Relaxed structures from a DFT study of Ta(HBr)(NH)Br3 adsorbed on N-terminated ε-TaN(10-11)

They can include metastable forms and reference structures, such as a clean host or a free molecule. Learned potentials proposed many of the starting structures, and made any amorphous part.

A slab (Br4H2N49Ta49), relaxed in rev-vdW-DF2 with the first 56 atoms held:
104
Lattice="10.7408 0 0 0 10.4199 0 0 0 27.5" pbc="T T F"
N 3.712 1.023 6
N 9.083 3.628 6
N 3.712 6.233 6
N 9.083 8.838 6
Ta 5.541 0 6.553
Ta 0.17 2.605 6.553
Ta 5.541 5.21 6.553
Ta 0.17 7.815 6.553
Ta 2.224 0 6.961
N 7.594 0.559 6.961
Ta 7.594 2.605 6.961
N 2.224 3.164 6.961
Ta 2.224 5.21 6.961
N 7.594 5.769 6.961
Ta 7.594 7.815 6.961
N 2.224 8.374 6.961
Ta 9.648 0 7.369
Ta 4.277 2.605 7.369
Ta 9.648 5.21 7.369
Ta 4.277 7.815 7.369
N 0.735 1.023 7.922
N 6.106 3.628 7.922
N 0.735 6.233 7.922
N 6.106 8.838 7.922
N 5.292 1.023 8.447
N 10.662 3.628 8.447
N 5.292 6.233 8.447
N 10.662 8.838 8.447
Ta 7.12 0 9
Ta 1.75 2.605 9
Ta 7.12 5.21 9
Ta 1.75 7.815 9
Ta 3.803 0 9.408
N 9.174 0.559 9.408
Ta 9.174 2.605 9.408
N 3.803 3.164 9.408
Ta 3.803 5.21 9.408
N 9.174 5.769 9.408
Ta 9.174 7.815 9.408
N 3.803 8.374 9.408
Ta 0.486 0 9.816
Ta 5.857 2.605 9.816
Ta 0.486 5.21 9.816
Ta 5.857 7.815 9.816
N 2.315 1.023 10.369
N 7.685 3.628 10.369
N 2.315 6.233 10.369
N 7.685 8.838 10.369
N 6.872 1.023 10.894
N 1.501 3.628 10.894
N 6.872 6.233 10.894
N 1.501 8.838 10.894
Ta 8.7 0 11.447
Ta 3.33 2.605 11.447
Ta 8.7 5.21 11.447
Ta 3.33 7.815 11.447
N 0.017 0.554 11.847
Ta 5.386 5.197 11.848
Ta 0.01 2.598 11.857
N 5.385 3.154 11.856
N 0.007 5.763 11.859
Ta 0.014 7.803 11.853
N 5.374 8.371 11.857
Ta 5.38 10.41 11.851
Ta 7.443 7.805 12.246
Ta 2.082 0.001 12.276
Ta 7.444 2.616 12.265
Ta 2.06 5.212 12.264
N 3.896 1.017 12.817
N 9.269 3.636 12.802
N 3.907 6.232 12.809
N 9.269 8.838 12.797
N 8.445 1.013 13.341
N 3.031 3.608 13.312
N 8.423 6.22 13.36
N 3.04 8.806 13.425
Ta 4.952 2.628 13.923
Ta 10.333 5.201 13.939
Ta 10.355 10.417 13.907
Ta 4.989 7.798 13.951
N 6.979 8.389 14.198
Ta 6.901 10.407 14.186
N 1.602 0.603 14.293
Ta 1.489 2.615 14.259
N 6.978 3.212 14.266
Ta 6.866 5.199 14.259
N 1.611 5.779 14.324
Ta 1.444 7.789 14.264
Ta 3.721 5.194 14.602
Ta 3.61 0.053 14.703
Ta 9.069 2.618 14.675
Ta 9.018 7.881 14.68
N 5.424 1.07 15.216
N 10.731 3.565 15.168
N 5.356 6.113 15.173
N 10.723 8.803 15.152
N 4.685 8.877 15.819
H 4.056 8.325 16.426
Ta 5.797 10.294 16.743
Br 8.079 1.613 16.982
Br 7.836 8.43 17.118
Br 3.235 0.697 17.332
Br 6.066 10.188 19.51
H 7.34 9.494 19.689

A slab (Br4H2N49Ta49), relaxed in rev-vdW-DF2 with the first 56 atoms held:
104
Lattice="10.7408 0 0 0 10.4199 0 0 0 27.5" pbc="T T F"
N 3.712 1.023 6
N 9.083 3.628 6
N 3.712 6.233 6
N 9.083 8.838 6
Ta 5.541 0 6.553
Ta 0.17 2.605 6.553
Ta 5.541 5.21 6.553
Ta 0.17 7.815 6.553
Ta 2.224 0 6.961
N 7.594 0.559 6.961
Ta 7.594 2.605 6.961
N 2.224 3.164 6.961
Ta 2.224 5.21 6.961
N 7.594 5.769 6.961
Ta 7.594 7.815 6.961
N 2.224 8.374 6.961
Ta 9.648 0 7.369
Ta 4.277 2.605 7.369
Ta 9.648 5.21 7.369
Ta 4.277 7.815 7.369
N 0.735 1.023 7.922
N 6.106 3.628 7.922
N 0.735 6.233 7.922
N 6.106 8.838 7.922
N 5.292 1.023 8.447
N 10.662 3.628 8.447
N 5.292 6.233 8.447
N 10.662 8.838 8.447
Ta 7.12 0 9
Ta 1.75 2.605 9
Ta 7.12 5.21 9
Ta 1.75 7.815 9
Ta 3.803 0 9.408
N 9.174 0.559 9.408
Ta 9.174 2.605 9.408
N 3.803 3.164 9.408
Ta 3.803 5.21 9.408
N 9.174 5.769 9.408
Ta 9.174 7.815 9.408
N 3.803 8.374 9.408
Ta 0.486 0 9.816
Ta 5.857 2.605 9.816
Ta 0.486 5.21 9.816
Ta 5.857 7.815 9.816
N 2.315 1.023 10.369
N 7.685 3.628 10.369
N 2.315 6.233 10.369
N 7.685 8.838 10.369
N 6.872 1.023 10.894
N 1.501 3.628 10.894
N 6.872 6.233 10.894
N 1.501 8.838 10.894
Ta 8.7 0 11.447
Ta 3.33 2.605 11.447
Ta 8.7 5.21 11.447
Ta 3.33 7.815 11.447
N 5.387 3.175 11.814
Ta 0.015 7.809 11.848
N 0.015 0.563 11.859
Ta 0.025 2.601 11.855
Ta 5.381 5.208 11.857
N 0.016 5.769 11.853
N 5.381 8.366 11.86
Ta 5.391 10.409 11.866
Ta 7.449 2.595 12.251
Ta 2.072 5.212 12.285
Ta 7.434 7.815 12.265
Ta 2.074 10.412 12.261
N 3.899 1.02 12.785
N 9.287 3.627 12.797
N 3.885 6.233 12.809
N 9.267 8.841 12.789
N 8.408 6.212 13.344
N 8.404 0.988 13.355
N 3.023 3.559 13.353
N 3.047 8.788 13.378
Ta 10.344 0.035 13.923
Ta 4.988 2.611 13.852
Ta 10.36 5.227 13.944
Ta 4.994 7.77 13.923
Ta 6.827 0.029 14.292
N 1.626 0.561 14.27
N 7.007 3.184 14.26
Ta 6.869 5.19 14.263
N 1.612 5.835 14.289
Ta 1.459 7.821 14.254
N 6.99 8.429 14.315
Ta 1.578 2.573 14.553
Ta 9.091 2.669 14.611
Ta 9.081 7.874 14.595
Ta 3.663 0.045 14.652
Ta 3.725 5.069 14.685
N 5.344 1.109 15.222
N 10.686 3.65 15.189
N 5.372 6.145 15.156
N 10.716 8.808 15.16
N 2.888 3.9 16.156
Ta 4.026 2.223 16.586
H 2.16 4.199 16.819
Br 1.3 1.645 17.166
Br 3.88 10.006 17.306
Br 6.291 3.031 17.522
Br 3.377 2.906 19.366
H 4.714 3.382 19.669

A slab (Br4H2N49Ta49), relaxed in rev-vdW-DF2 with the first 56 atoms held:
104
Lattice="10.7408 0 0 0 10.4199 0 0 0 27.5" pbc="T T F"
N 3.712 1.023 6
N 9.083 3.628 6
N 3.712 6.233 6
N 9.083 8.838 6
Ta 5.541 0 6.553
Ta 0.17 2.605 6.553
Ta 5.541 5.21 6.553
Ta 0.17 7.815 6.553
Ta 2.224 0 6.961
N 7.594 0.559 6.961
Ta 7.594 2.605 6.961
N 2.224 3.164 6.961
Ta 2.224 5.21 6.961
N 7.594 5.769 6.961
Ta 7.594 7.815 6.961
N 2.224 8.374 6.961
Ta 9.648 0 7.369
Ta 4.277 2.605 7.369
Ta 9.648 5.21 7.369
Ta 4.277 7.815 7.369
N 0.735 1.023 7.922
N 6.106 3.628 7.922
N 0.735 6.233 7.922
N 6.106 8.838 7.922
N 5.292 1.023 8.447
N 10.662 3.628 8.447
N 5.292 6.233 8.447
N 10.662 8.838 8.447
Ta 7.12 0 9
Ta 1.75 2.605 9
Ta 7.12 5.21 9
Ta 1.75 7.815 9
Ta 3.803 0 9.408
N 9.174 0.559 9.408
Ta 9.174 2.605 9.408
N 3.803 3.164 9.408
Ta 3.803 5.21 9.408
N 9.174 5.769 9.408
Ta 9.174 7.815 9.408
N 3.803 8.374 9.408
Ta 0.486 0 9.816
Ta 5.857 2.605 9.816
Ta 0.486 5.21 9.816
Ta 5.857 7.815 9.816
N 2.315 1.023 10.369
N 7.685 3.628 10.369
N 2.315 6.233 10.369
N 7.685 8.838 10.369
N 6.872 1.023 10.894
N 1.501 3.628 10.894
N 6.872 6.233 10.894
N 1.501 8.838 10.894
Ta 8.7 0 11.447
Ta 3.33 2.605 11.447
Ta 8.7 5.21 11.447
Ta 3.33 7.815 11.447
Ta 0.016 2.596 11.85
Ta 5.375 10.415 11.845
N 0.024 0.554 11.851
N 5.38 3.147 11.855
Ta 5.392 5.191 11.855
N 0.004 5.763 11.859
Ta 0.013 7.806 11.856
N 5.372 8.38 11.86
Ta 2.081 0.001 12.271
Ta 7.435 2.611 12.262
Ta 2.063 5.21 12.265
Ta 7.441 7.812 12.252
N 3.891 1.014 12.816
N 9.272 3.631 12.799
N 3.914 6.231 12.812
N 9.268 8.842 12.802
N 8.452 1.023 13.3
N 3.036 3.608 13.316
N 8.418 6.222 13.375
N 3.035 8.803 13.428
Ta 10.35 0.02 13.914
Ta 4.955 2.597 13.929
Ta 10.335 5.223 13.941
Ta 4.984 7.811 13.959
Ta 6.915 0.028 14.198
N 6.975 8.433 14.2
N 1.596 0.613 14.279
Ta 1.49 2.63 14.266
N 6.997 3.16 14.322
Ta 6.868 5.173 14.267
N 1.619 5.784 14.323
Ta 1.43 7.791 14.253
Ta 9.089 2.633 14.604
Ta 3.729 5.194 14.601
Ta 3.582 0.058 14.714
Ta 9.015 7.89 14.695
N 10.717 8.804 15.148
N 5.41 1.037 15.243
N 10.73 3.586 15.165
N 5.371 6.113 15.168
N 4.582 8.853 15.841
H 3.945 8.313 16.44
Ta 5.8 10.213 16.741
Br 7.884 8.429 17.108
Br 3.122 0.697 17.261
Br 6.689 1.315 18.548
Br 5.056 8.527 19.387
H 5.53 9.823 19.83
